Relaxed structures from a DFT study of ZnEt2 adsorbed on Ru(0001), with a quarter layer of O in hcp hollows (2×2)

They can include metastable forms and reference structures, such as a clean host or a free molecule. Learned potentials proposed many of the starting structures, and made any amorphous part.

A slab (C4H10O7Ru112Zn), relaxed in r2SCAN+rVV10 with the first 56 atoms held:
134
Lattice="14.2712 0 0 -7.1356 12.3592 0 0 0 31" pbc="T T F"
Ru 4.077 0.589 5
Ru 11.213 0.589 5
Ru -0.51 1.471 5
Ru 6.626 1.471 5
Ru 2.039 2.354 5
Ru 9.174 2.354 5
Ru 4.587 3.237 5
Ru 11.723 3.237 5
Ru 0 4.12 5
Ru 7.136 4.12 5
Ru 2.548 5.003 5
Ru 9.684 5.003 5
Ru -2.039 5.885 5
Ru 5.097 5.885 5
Ru 0.51 6.768 5
Ru 7.645 6.768 5
Ru -4.077 7.651 5
Ru 3.058 7.651 5
Ru -1.529 8.534 5
Ru 5.607 8.534 5
Ru 1.019 9.416 5
Ru 8.155 9.416 5
Ru -3.568 10.299 5
Ru 3.568 10.299 5
Ru -1.019 11.182 5
Ru 6.116 11.182 5
Ru -5.606 12.065 5
Ru 1.529 12.065 5
Ru 5.606 0.294 7.126
Ru 12.742 0.294 7.126
Ru 1.019 1.177 7.126
Ru 8.155 1.177 7.126
Ru 3.568 2.06 7.126
Ru 10.703 2.06 7.126
Ru -1.019 2.943 7.126
Ru 6.116 2.943 7.126
Ru 1.529 3.825 7.126
Ru 8.665 3.825 7.126
Ru 4.077 4.708 7.126
Ru 11.213 4.708 7.126
Ru -0.51 5.591 7.126
Ru 6.626 5.591 7.126
Ru 2.039 6.474 7.126
Ru 9.174 6.474 7.126
Ru -2.549 7.357 7.126
Ru 4.587 7.357 7.126
Ru 0 8.239 7.126
Ru 7.136 8.239 7.126
Ru -4.587 9.122 7.126
Ru 2.548 9.122 7.126
Ru -2.039 10.005 7.126
Ru 5.097 10.005 7.126
Ru 0.51 10.888 7.126
Ru 7.645 10.888 7.126
Ru -4.077 11.771 7.126
Ru 3.058 11.771 7.126
Ru 4.078 0.582 9.213
Ru 9.174 2.351 9.218
Ru -0.002 4.117 9.217
Ru 5.101 5.886 9.211
Ru -4.079 7.648 9.216
Ru 1.017 9.415 9.22
Ru 6.116 11.179 9.217
Ru 11.23 0.606 9.278
Ru 6.636 1.444 9.273
Ru -0.54 1.474 9.276
Ru 2.054 2.37 9.267
Ru 4.56 3.246 9.272
Ru 11.731 3.207 9.276
Ru 7.156 4.139 9.275
Ru 2.556 4.983 9.26
Ru 9.657 5.007 9.279
Ru -2.024 5.905 9.277
Ru 7.654 6.738 9.278
Ru 0.495 6.769 9.277
Ru 3.062 7.654 9.28
Ru -1.525 8.508 9.279
Ru 5.581 8.541 9.278
Ru 8.172 9.438 9.279
Ru -3.597 10.304 9.28
Ru 3.577 10.274 9.281
Ru -1.004 11.204 9.276
Ru -5.599 12.035 9.277
Ru 1.499 12.072 9.278
Ru 1.019 1.179 11.278
Ru 6.111 2.943 11.274
Ru 11.213 4.704 11.274
Ru 7.137 8.236 11.274
Ru -2.042 10.007 11.275
Ru 3.054 11.771 11.277
Ru 5.695 0.281 11.372
Ru 12.712 0.373 11.371
Ru 8.094 1.111 11.371
Ru 10.793 2.039 11.371
Ru 3.554 2.112 11.355
Ru -1.085 2.863 11.367
Ru 1.589 3.811 11.357
Ru 8.636 3.907 11.371
Ru 4.033 4.64 11.375
Ru 6.722 5.567 11.371
Ru -0.547 5.666 11.364
Ru 9.118 6.404 11.371
Ru 2.04 6.485 11.355
Ru -2.455 7.338 11.369
Ru 4.572 7.436 11.358
Ru -0.067 8.177 11.363
Ru 2.647 9.113 11.367
Ru -4.617 9.205 11.372
Ru 5.039 9.934 11.367
Ru 7.739 10.868 11.375
Ru 0.474 10.983 11.365
Ru -4.139 11.701 11.373
O 4.08 0.56 12.52
O 9.176 2.351 12.502
O -0.032 4.1 12.506
O 5.123 5.9 12.508
O -4.075 7.648 12.499
O 1.005 9.438 12.481
O 6.117 11.175 12.5
Zn 3.051 3.468 13.543
C 2.188 6.778 13.491
H 2.571 7.793 13.662
H 2.997 6.105 13.801
H 0.154 7.271 14.098
H 0.542 5.554 14.24
C 0.949 6.561 14.342
H 1.811 0.957 14.539
H 0.536 2.179 14.52
C 1.397 1.811 15.087
C 2.441 2.906 15.304
H 1.196 6.713 15.401
H 2.022 3.766 15.832
H 3.296 2.542 15.878
H 1.014 1.422 16.036

A slab (C4H10O7Ru112Zn), relaxed in r2SCAN+rVV10 with the first 56 atoms held:
134
Lattice="14.2712 0 0 -7.1356 12.3592 0 0 0 31" pbc="T T F"
Ru 4.077 0.589 5
Ru 11.213 0.589 5
Ru -0.51 1.471 5
Ru 6.626 1.471 5
Ru 2.039 2.354 5
Ru 9.174 2.354 5
Ru 4.587 3.237 5
Ru 11.723 3.237 5
Ru 0 4.12 5
Ru 7.136 4.12 5
Ru 2.548 5.003 5
Ru 9.684 5.003 5
Ru -2.039 5.885 5
Ru 5.097 5.885 5
Ru 0.51 6.768 5
Ru 7.645 6.768 5
Ru -4.077 7.651 5
Ru 3.058 7.651 5
Ru -1.529 8.534 5
Ru 5.607 8.534 5
Ru 1.019 9.416 5
Ru 8.155 9.416 5
Ru -3.568 10.299 5
Ru 3.568 10.299 5
Ru -1.019 11.182 5
Ru 6.116 11.182 5
Ru -5.606 12.065 5
Ru 1.529 12.065 5
Ru 5.606 0.294 7.126
Ru 12.742 0.294 7.126
Ru 1.019 1.177 7.126
Ru 8.155 1.177 7.126
Ru 3.568 2.06 7.126
Ru 10.703 2.06 7.126
Ru -1.019 2.943 7.126
Ru 6.116 2.943 7.126
Ru 1.529 3.825 7.126
Ru 8.665 3.825 7.126
Ru 4.077 4.708 7.126
Ru 11.213 4.708 7.126
Ru -0.51 5.591 7.126
Ru 6.626 5.591 7.126
Ru 2.039 6.474 7.126
Ru 9.174 6.474 7.126
Ru -2.549 7.357 7.126
Ru 4.587 7.357 7.126
Ru 0 8.239 7.126
Ru 7.136 8.239 7.126
Ru -4.587 9.122 7.126
Ru 2.548 9.122 7.126
Ru -2.039 10.005 7.126
Ru 5.097 10.005 7.126
Ru 0.51 10.888 7.126
Ru 7.645 10.888 7.126
Ru -4.077 11.771 7.126
Ru 3.058 11.771 7.126
Ru 4.078 0.593 9.225
Ru 9.177 2.35 9.226
Ru -0.005 4.117 9.21
Ru 5.098 5.879 9.236
Ru -4.079 7.651 9.218
Ru 1.019 9.413 9.217
Ru 6.117 11.177 9.215
Ru 11.229 0.609 9.261
Ru 6.639 1.439 9.276
Ru -0.539 1.473 9.278
Ru 2.043 2.382 9.251
Ru 4.566 3.246 9.268
Ru 11.726 3.204 9.261
Ru 7.159 4.138 9.272
Ru 2.548 4.955 9.282
Ru 9.656 5.01 9.274
Ru -2.027 5.912 9.269
Ru 7.657 6.738 9.274
Ru 0.482 6.771 9.278
Ru 3.074 7.671 9.279
Ru -1.521 8.505 9.277
Ru 5.576 8.54 9.271
Ru 8.172 9.437 9.276
Ru -3.595 10.304 9.275
Ru 3.574 10.268 9.272
Ru -1.003 11.205 9.275
Ru -5.598 12.03 9.264
Ru 1.499 12.068 9.275
Ru 1.032 1.178 11.271
Ru 3.556 2.088 11.328
Ru 6.127 2.937 11.268
Ru 11.216 4.7 11.262
Ru 2.036 6.471 11.294
Ru 7.136 8.239 11.269
Ru -2.042 10.006 11.272
Ru 3.064 11.772 11.265
Ru 5.707 0.272 11.376
Ru 12.714 0.353 11.38
Ru 8.1 1.103 11.371
Ru 10.796 2.039 11.374
Ru -1.074 2.897 11.374
Ru 8.641 3.908 11.369
Ru 4.038 4.635 11.411
Ru 6.74 5.574 11.368
Ru -0.558 5.677 11.354
Ru 9.122 6.408 11.37
Ru -2.456 7.342 11.374
Ru 4.569 7.458 11.355
Ru -0.061 8.177 11.364
Ru 2.642 9.114 11.368
Ru -4.614 9.206 11.371
Ru 5.04 9.939 11.367
Ru 7.739 10.878 11.377
Ru 0.483 10.968 11.37
Ru -4.144 11.699 11.373
Ru 1.627 3.814 11.464
O 4.085 0.571 12.513
O 9.178 2.349 12.501
O -0.082 4.168 12.541
O 5.154 5.942 12.492
O -4.077 7.653 12.501
O 1.021 9.411 12.503
O 6.112 11.138 12.531
C 2.6 4.379 13.331
H 2.35 6.611 13.278
Zn -0.464 1.454 13.488
H 3.706 4.283 13.454
H 2.238 3.522 13.909
C 2.117 5.697 13.902
H 1.047 5.691 14.1
H 2.363 0.957 14.653
H 2.65 5.958 14.823
H -5.693 11.841 14.88
C 1.591 0.492 15.272
C 0.29 1.293 15.277
H 0.439 2.305 15.664
H -0.47 0.815 15.902
H 2.001 0.391 16.282

The free adsorbate (C4H10Zn), relaxed in r2SCAN+rVV10:
15
C4H10Zn
Zn 0.275 -0.029 -0.019
C 0.091 2.847 0.467
C 0.438 1.803 -0.602
H 0.197 3.868 0.09
H -0.937 2.741 0.819
H 0.737 2.761 1.344
H 1.463 1.96 -0.957
H -0.2 1.944 -1.481
C -0.572 -2.797 -0.439
C 0.105 -1.86 0.569
H -0.022 -2.846 -1.381
H -0.648 -3.819 -0.058
H -1.586 -2.469 -0.68
H -0.448 -1.868 1.514
H 1.105 -2.236 0.814

A slab (C4H10O7Ru112Zn), relaxed in rev-vdW-DF2 with the first 56 atoms held:
134
Lattice="14.3468 0 0 -7.1734 12.4247 0 0 0 31.1643" pbc="T T F"
Ru 4.099 0.592 5.027
Ru 11.272 0.592 5.027
Ru -0.513 1.479 5.027
Ru 6.661 1.479 5.027
Ru 2.05 2.366 5.027
Ru 9.223 2.366 5.027
Ru 4.611 3.254 5.027
Ru 11.785 3.254 5.027
Ru 0 4.142 5.027
Ru 7.174 4.142 5.027
Ru 2.562 5.029 5.027
Ru 9.735 5.029 5.027
Ru -2.05 5.916 5.027
Ru 5.124 5.916 5.027
Ru 0.513 6.804 5.027
Ru 7.686 6.804 5.027
Ru -4.099 7.692 5.027
Ru 3.074 7.692 5.027
Ru -1.537 8.579 5.027
Ru 5.637 8.579 5.027
Ru 1.024 9.466 5.027
Ru 8.198 9.466 5.027
Ru -3.587 10.354 5.027
Ru 3.587 10.354 5.027
Ru -1.024 11.241 5.027
Ru 6.148 11.241 5.027
Ru -5.636 12.129 5.027
Ru 1.537 12.129 5.027
Ru 5.636 0.296 7.164
Ru 12.809 0.296 7.164
Ru 1.024 1.183 7.164
Ru 8.198 1.183 7.164
Ru 3.587 2.071 7.164
Ru 10.76 2.071 7.164
Ru -1.024 2.959 7.164
Ru 6.148 2.959 7.164
Ru 1.537 3.845 7.164
Ru 8.711 3.845 7.164
Ru 4.099 4.733 7.164
Ru 11.272 4.733 7.164
Ru -0.513 5.621 7.164
Ru 6.661 5.621 7.164
Ru 2.05 6.508 7.164
Ru 9.223 6.508 7.164
Ru -2.562 7.396 7.164
Ru 4.611 7.396 7.164
Ru 0 8.283 7.164
Ru 7.174 8.283 7.164
Ru -4.611 9.17 7.164
Ru 2.561 9.17 7.164
Ru -2.05 10.058 7.164
Ru 5.124 10.058 7.164
Ru 0.513 10.946 7.164
Ru 7.686 10.946 7.164
Ru -4.099 11.833 7.164
Ru 3.074 11.833 7.164
Ru 4.099 0.588 9.269
Ru 11.289 0.61 9.326
Ru -0.544 1.482 9.324
Ru 6.67 1.45 9.323
Ru 2.067 2.385 9.321
Ru 9.221 2.363 9.27
Ru 11.791 3.225 9.323
Ru 4.584 3.258 9.325
Ru -0.001 4.139 9.264
Ru 7.192 4.16 9.323
Ru 2.571 5.003 9.321
Ru 9.707 5.033 9.324
Ru -2.035 5.936 9.322
Ru 5.125 5.915 9.268
Ru 0.485 6.809 9.327
Ru 7.695 6.775 9.323
Ru -4.101 7.689 9.27
Ru 3.092 7.711 9.327
Ru -1.529 8.551 9.325
Ru 5.609 8.583 9.325
Ru 1.025 9.463 9.269
Ru 8.215 9.487 9.326
Ru 3.594 10.326 9.325
Ru -3.615 10.359 9.326
Ru 6.15 11.241 9.269
Ru -1.008 11.261 9.323
Ru -5.628 12.099 9.326
Ru 1.509 12.134 9.324
Ru 6.151 2.955 11.334
Ru 11.269 4.73 11.333
Ru 7.173 8.28 11.335
Ru -2.051 10.057 11.334
Ru 3.071 11.832 11.335
Ru 5.727 0.277 11.433
Ru 12.773 0.374 11.426
Ru 8.142 1.117 11.43
Ru 1.023 1.185 11.354
Ru 10.85 2.053 11.433
Ru 3.567 2.155 11.425
Ru -1.09 2.896 11.423
Ru 1.624 3.824 11.407
Ru 8.681 3.926 11.431
Ru 4.053 4.659 11.421
Ru 6.757 5.6 11.431
Ru -0.56 5.695 11.42
Ru 9.166 6.441 11.43
Ru 2.046 6.509 11.366
Ru -2.473 7.376 11.432
Ru 4.594 7.481 11.423
Ru -0.066 8.225 11.426
Ru 2.654 9.161 11.429
Ru -4.64 9.253 11.431
Ru 5.067 9.992 11.43
Ru 7.774 10.919 11.429
Ru 0.481 11.03 11.43
Ru -4.151 11.761 11.425
O 4.097 0.593 12.569
O 9.225 2.364 12.569
O -0.008 4.136 12.587
O 5.131 5.913 12.564
O -4.098 7.691 12.568
O 1.023 9.465 12.566
O 6.152 11.243 12.568
H 1.401 6.236 13.189
H 1.409 1.226 13.324
H 3.157 6.328 13.818
C 2.106 6.148 14.089
H -0.074 1.678 14.265
C 0.975 1.367 14.366
Zn 1.931 4.199 14.413
H 1 0.349 14.787
H 1.75 8.201 14.778
C 1.835 2.369 15.118
C 1.618 7.163 15.121
H 2.866 1.992 15.217
H 0.552 7.024 15.355
H 1.438 2.478 16.143
H 2.185 7.049 16.057

A slab (C4H10O7Ru112Zn), relaxed in vdW-DF2 with the first 56 atoms held:
134
Lattice="14.7878 0 0 -7.3939 12.8066 0 0 0 32.1222" pbc="T T F"
Ru 4.225 0.61 5.181
Ru 11.619 0.61 5.181
Ru -0.529 1.524 5.181
Ru 6.866 1.524 5.181
Ru 2.113 2.439 5.181
Ru 9.506 2.439 5.181
Ru 4.753 3.354 5.181
Ru 12.147 3.354 5.181
Ru 0 4.269 5.181
Ru 7.394 4.269 5.181
Ru 2.64 5.184 5.181
Ru 10.035 5.184 5.181
Ru -2.113 6.098 5.181
Ru 5.282 6.098 5.181
Ru 0.528 7.013 5.181
Ru 7.922 7.013 5.181
Ru -4.225 7.928 5.181
Ru 3.169 7.928 5.181
Ru -1.584 8.843 5.181
Ru 5.81 8.843 5.181
Ru 1.056 9.757 5.181
Ru 8.45 9.757 5.181
Ru -3.697 10.672 5.181
Ru 3.697 10.672 5.181
Ru -1.056 11.587 5.181
Ru 6.337 11.587 5.181
Ru -5.809 12.502 5.181
Ru 1.584 12.502 5.181
Ru 5.809 0.305 7.384
Ru 13.203 0.305 7.384
Ru 1.056 1.22 7.384
Ru 8.45 1.22 7.384
Ru 3.697 2.135 7.384
Ru 11.09 2.135 7.384
Ru -1.056 3.05 7.384
Ru 6.337 3.05 7.384
Ru 1.584 3.963 7.384
Ru 8.979 3.963 7.384
Ru 4.225 4.878 7.384
Ru 11.619 4.878 7.384
Ru -0.528 5.793 7.384
Ru 6.866 5.793 7.384
Ru 2.113 6.708 7.384
Ru 9.506 6.708 7.384
Ru -2.641 7.623 7.384
Ru 4.753 7.623 7.384
Ru 0 8.537 7.384
Ru 7.394 8.537 7.384
Ru -4.753 9.452 7.384
Ru 2.64 9.452 7.384
Ru -2.113 10.367 7.384
Ru 5.282 10.367 7.384
Ru 0.528 11.282 7.384
Ru 7.922 11.282 7.384
Ru -4.225 12.197 7.384
Ru 3.169 12.197 7.384
Ru 4.224 0.606 9.546
Ru 9.504 2.437 9.547
Ru -0.002 4.267 9.543
Ru 5.28 6.098 9.545
Ru -4.228 7.926 9.547
Ru 1.055 9.755 9.547
Ru 6.337 11.586 9.546
Ru 11.639 0.634 9.616
Ru -0.565 1.53 9.616
Ru 6.876 1.49 9.613
Ru 2.133 2.462 9.612
Ru 12.156 3.32 9.614
Ru 4.72 3.359 9.614
Ru 7.415 4.293 9.614
Ru 2.652 5.15 9.61
Ru 9.999 5.19 9.614
Ru -2.094 6.123 9.614
Ru 0.492 7.02 9.615
Ru 7.931 6.979 9.614
Ru 3.19 7.954 9.618
Ru -1.575 8.809 9.615
Ru 5.775 8.848 9.617
Ru 8.47 9.783 9.616
Ru 3.705 10.638 9.616
Ru -3.732 10.679 9.616
Ru -1.036 11.611 9.614
Ru -5.801 12.467 9.617
Ru 1.55 12.508 9.615
Ru 1.053 1.221 11.689
Ru 6.338 3.047 11.674
Ru 11.616 4.877 11.674
Ru 2.109 6.706 11.689
Ru 7.393 8.535 11.676
Ru -2.115 10.366 11.675
Ru 3.165 12.196 11.675
Ru 5.915 0.283 11.79
Ru 13.161 0.401 11.783
Ru 8.381 1.14 11.786
Ru 11.195 2.115 11.789
Ru 3.67 2.233 11.779
Ru -1.132 2.976 11.782
Ru 1.689 3.938 11.761
Ru 8.942 4.061 11.787
Ru 4.165 4.795 11.776
Ru 6.972 5.771 11.79
Ru -0.575 5.886 11.779
Ru 9.437 6.629 11.786
Ru -2.537 7.6 11.789
Ru 4.724 7.723 11.783
Ru -0.076 8.463 11.781
Ru 2.747 9.439 11.787
Ru -4.789 9.55 11.787
Ru 5.213 10.289 11.787
Ru 8.026 11.255 11.787
Ru 0.491 11.38 11.787
Ru -4.29 12.115 11.784
O 4.22 0.613 12.912
O 9.506 2.438 12.911
O 0.007 4.266 12.923
O 5.276 6.095 12.911
O -4.226 7.927 12.912
O 1.055 9.752 12.91
O 6.339 11.592 12.911
H 1.911 6.401 13.773
H 1.139 1.444 13.926
C 2.06 6.309 14.88
C 0.989 1.456 15.028
H 3.075 6.666 15.076
H -0.046 1.762 15.193
Zn 1.976 4.323 15.181
H 1.096 8.232 15.328
H 1.098 0.416 15.351
H -0.01 6.855 15.358
H 3.026 2.031 15.523
C 1.008 7.175 15.599
C 2.008 2.393 15.7
H 1.129 7.101 16.683
H 1.852 2.375 16.785

A slab (C4H10O7Ru112Zn), relaxed in rev-vdW-DF2 with the first 56 atoms held:
134
Lattice="14.3468 0 0 -7.1734 12.4247 0 0 0 31.1643" pbc="T T F"
Ru 4.099 0.592 5.027
Ru 11.272 0.592 5.027
Ru -0.513 1.479 5.027
Ru 6.661 1.479 5.027
Ru 2.05 2.366 5.027
Ru 9.223 2.366 5.027
Ru 4.611 3.254 5.027
Ru 11.785 3.254 5.027
Ru 0 4.142 5.027
Ru 7.174 4.142 5.027
Ru 2.562 5.029 5.027
Ru 9.735 5.029 5.027
Ru -2.05 5.916 5.027
Ru 5.124 5.916 5.027
Ru 0.513 6.804 5.027
Ru 7.686 6.804 5.027
Ru -4.099 7.692 5.027
Ru 3.074 7.692 5.027
Ru -1.537 8.579 5.027
Ru 5.637 8.579 5.027
Ru 1.024 9.466 5.027
Ru 8.198 9.466 5.027
Ru -3.587 10.354 5.027
Ru 3.587 10.354 5.027
Ru -1.024 11.241 5.027
Ru 6.148 11.241 5.027
Ru -5.636 12.129 5.027
Ru 1.537 12.129 5.027
Ru 5.636 0.296 7.164
Ru 12.809 0.296 7.164
Ru 1.024 1.183 7.164
Ru 8.198 1.183 7.164
Ru 3.587 2.071 7.164
Ru 10.76 2.071 7.164
Ru -1.024 2.959 7.164
Ru 6.148 2.959 7.164
Ru 1.537 3.845 7.164
Ru 8.711 3.845 7.164
Ru 4.099 4.733 7.164
Ru 11.272 4.733 7.164
Ru -0.513 5.621 7.164
Ru 6.661 5.621 7.164
Ru 2.05 6.508 7.164
Ru 9.223 6.508 7.164
Ru -2.562 7.396 7.164
Ru 4.611 7.396 7.164
Ru 0 8.283 7.164
Ru 7.174 8.283 7.164
Ru -4.611 9.17 7.164
Ru 2.561 9.17 7.164
Ru -2.05 10.058 7.164
Ru 5.124 10.058 7.164
Ru 0.513 10.946 7.164
Ru 7.686 10.946 7.164
Ru -4.099 11.833 7.164
Ru 3.074 11.833 7.164
Ru 4.099 0.596 9.274
Ru 11.287 0.61 9.31
Ru 6.673 1.45 9.323
Ru -0.539 1.48 9.324
Ru 2.053 2.393 9.301
Ru 9.225 2.363 9.276
Ru 11.788 3.224 9.31
Ru 4.592 3.262 9.316
Ru -0.005 4.14 9.261
Ru 7.196 4.158 9.319
Ru 2.561 4.985 9.331
Ru 9.71 5.036 9.321
Ru -2.038 5.942 9.316
Ru 5.125 5.911 9.287
Ru 0.485 6.807 9.325
Ru 7.697 6.776 9.321
Ru -4.1 7.692 9.269
Ru 3.09 7.711 9.327
Ru -1.53 8.553 9.323
Ru 5.607 8.584 9.318
Ru 1.024 9.464 9.267
Ru 8.214 9.485 9.323
Ru 3.592 10.325 9.319
Ru -3.613 10.358 9.322
Ru 6.15 11.237 9.265
Ru -1.009 11.263 9.322
Ru -5.628 12.097 9.312
Ru 1.509 12.132 9.322
Ru 1.034 1.184 11.335
Ru 6.159 2.953 11.331
Ru 11.275 4.726 11.325
Ru 7.173 8.283 11.331
Ru -2.053 10.059 11.334
Ru 3.08 11.835 11.328
Ru 5.733 0.274 11.435
Ru 12.783 0.355 11.44
Ru 8.144 1.111 11.43
Ru 3.575 2.097 11.388
Ru 10.851 2.05 11.433
Ru -1.077 2.913 11.432
Ru 8.686 3.927 11.428
Ru 6.773 5.604 11.427
Ru -0.56 5.706 11.412
Ru 9.172 6.444 11.428
Ru 2.046 6.509 11.355
Ru -2.472 7.382 11.433
Ru 4.594 7.496 11.415
Ru -0.06 8.224 11.422
Ru 2.653 9.163 11.427
Ru -4.638 9.254 11.43
Ru 5.068 9.994 11.425
Ru 7.777 10.935 11.434
Ru 0.485 11.025 11.43
Ru -4.163 11.764 11.432
Ru 1.635 3.836 11.52
Ru 4.06 4.662 11.467
O 4.105 0.574 12.582
O 9.226 2.362 12.567
O -0.08 4.192 12.603
O 5.182 5.974 12.557
O -4.099 7.694 12.568
O 1.026 9.463 12.569
O 6.145 11.194 12.595
C 2.619 4.385 13.4
H 2.327 6.62 13.357
H 3.735 4.295 13.515
Zn -0.466 1.46 13.587
H 2.269 3.511 13.975
C 2.128 5.694 13.991
H 1.055 5.67 14.215
H 2.324 0.973 14.889
H 2.684 5.962 14.907
H -5.799 11.936 15.18
C 0.227 1.362 15.426
C 1.52 0.55 15.512
H 0.37 2.403 15.759
H 13.775 0.924 16.044
H 1.897 0.512 16.549

A slab (C4H10O7Ru112Zn), relaxed in vdW-DF2 with the first 56 atoms held:
134
Lattice="14.7878 0 0 -7.3939 12.8066 0 0 0 32.1222" pbc="T T F"
Ru 4.225 0.61 5.181
Ru 11.619 0.61 5.181
Ru -0.529 1.524 5.181
Ru 6.866 1.524 5.181
Ru 2.113 2.439 5.181
Ru 9.506 2.439 5.181
Ru 4.753 3.354 5.181
Ru 12.147 3.354 5.181
Ru 0 4.269 5.181
Ru 7.394 4.269 5.181
Ru 2.64 5.184 5.181
Ru 10.035 5.184 5.181
Ru -2.113 6.098 5.181
Ru 5.282 6.098 5.181
Ru 0.528 7.013 5.181
Ru 7.922 7.013 5.181
Ru -4.225 7.928 5.181
Ru 3.169 7.928 5.181
Ru -1.584 8.843 5.181
Ru 5.81 8.843 5.181
Ru 1.056 9.757 5.181
Ru 8.45 9.757 5.181
Ru -3.697 10.672 5.181
Ru 3.697 10.672 5.181
Ru -1.056 11.587 5.181
Ru 6.337 11.587 5.181
Ru -5.809 12.502 5.181
Ru 1.584 12.502 5.181
Ru 5.809 0.305 7.384
Ru 13.203 0.305 7.384
Ru 1.056 1.22 7.384
Ru 8.45 1.22 7.384
Ru 3.697 2.135 7.384
Ru 11.09 2.135 7.384
Ru -1.056 3.05 7.384
Ru 6.337 3.05 7.384
Ru 1.584 3.963 7.384
Ru 8.979 3.963 7.384
Ru 4.225 4.878 7.384
Ru 11.619 4.878 7.384
Ru -0.528 5.793 7.384
Ru 6.866 5.793 7.384
Ru 2.113 6.708 7.384
Ru 9.506 6.708 7.384
Ru -2.641 7.623 7.384
Ru 4.753 7.623 7.384
Ru 0 8.537 7.384
Ru 7.394 8.537 7.384
Ru -4.753 9.452 7.384
Ru 2.64 9.452 7.384
Ru -2.113 10.367 7.384
Ru 5.282 10.367 7.384
Ru 0.528 11.282 7.384
Ru 7.922 11.282 7.384
Ru -4.225 12.197 7.384
Ru 3.169 12.197 7.384
Ru 0 4.267 9.538
Ru -4.228 7.929 9.546
Ru 1.054 9.755 9.546
Ru 6.338 11.582 9.542
Ru 4.227 0.614 9.554
Ru 11.637 0.632 9.596
Ru -0.559 1.529 9.621
Ru 6.881 1.488 9.611
Ru 9.509 2.436 9.553
Ru 2.117 2.472 9.588
Ru 12.15 3.319 9.597
Ru 4.718 3.354 9.594
Ru 7.421 4.294 9.609
Ru 2.624 5.132 9.63
Ru 10.001 5.192 9.611
Ru -2.101 6.13 9.604
Ru 5.28 6.091 9.561
Ru 0.498 7.017 9.613
Ru 7.931 6.98 9.612
Ru 3.187 7.953 9.619
Ru -1.577 8.811 9.612
Ru 5.773 8.847 9.61
Ru 8.469 9.782 9.613
Ru 3.704 10.637 9.61
Ru -3.731 10.677 9.613
Ru -1.037 11.613 9.614
Ru -5.802 12.467 9.606
Ru 1.55 12.505 9.612
Ru 1.065 1.235 11.684
Ru 3.679 2.207 11.748
Ru 6.349 3.045 11.663
Ru 11.62 4.872 11.662
Ru 2.11 6.713 11.685
Ru 7.394 8.538 11.673
Ru -2.116 10.37 11.675
Ru 3.176 12.199 11.668
Ru 5.923 0.282 11.791
Ru 13.169 0.379 11.797
Ru 8.387 1.136 11.785
Ru 11.193 2.111 11.784
Ru -1.123 2.99 11.792
Ru 8.949 4.062 11.784
Ru 4.208 4.811 11.751
Ru 6.991 5.774 11.79
Ru -0.58 5.894 11.766
Ru 9.444 6.635 11.783
Ru -2.536 7.607 11.788
Ru 4.723 7.727 11.779
Ru -0.071 8.463 11.779
Ru 2.749 9.435 11.79
Ru -4.788 9.555 11.786
Ru 5.213 10.286 11.781
Ru 8.028 11.27 11.79
Ru 0.495 11.377 11.786
Ru -4.3 12.121 11.784
Ru 1.725 3.968 11.976
O 4.224 0.609 12.912
O 9.509 2.438 12.91
O 5.301 6.111 12.906
O -4.226 7.934 12.91
O 1.057 9.752 12.91
O 6.332 11.535 12.936
O -0.12 4.329 12.952
Zn -0.537 1.48 14.042
C 2.434 4.267 14.094
H 3.512 4.113 14.187
H 2.42 6.468 14.174
H 1.938 3.422 14.574
C 2.017 5.599 14.722
H 0.934 5.705 14.779
H 2.236 1.014 15.472
H 2.423 5.684 15.738
H -6.072 12.327 15.666
C 0.109 1.328 15.944
C 1.431 0.541 16.041
H 0.212 2.35 16.314
H 14.094 0.843 16.502
H 1.763 0.474 17.083
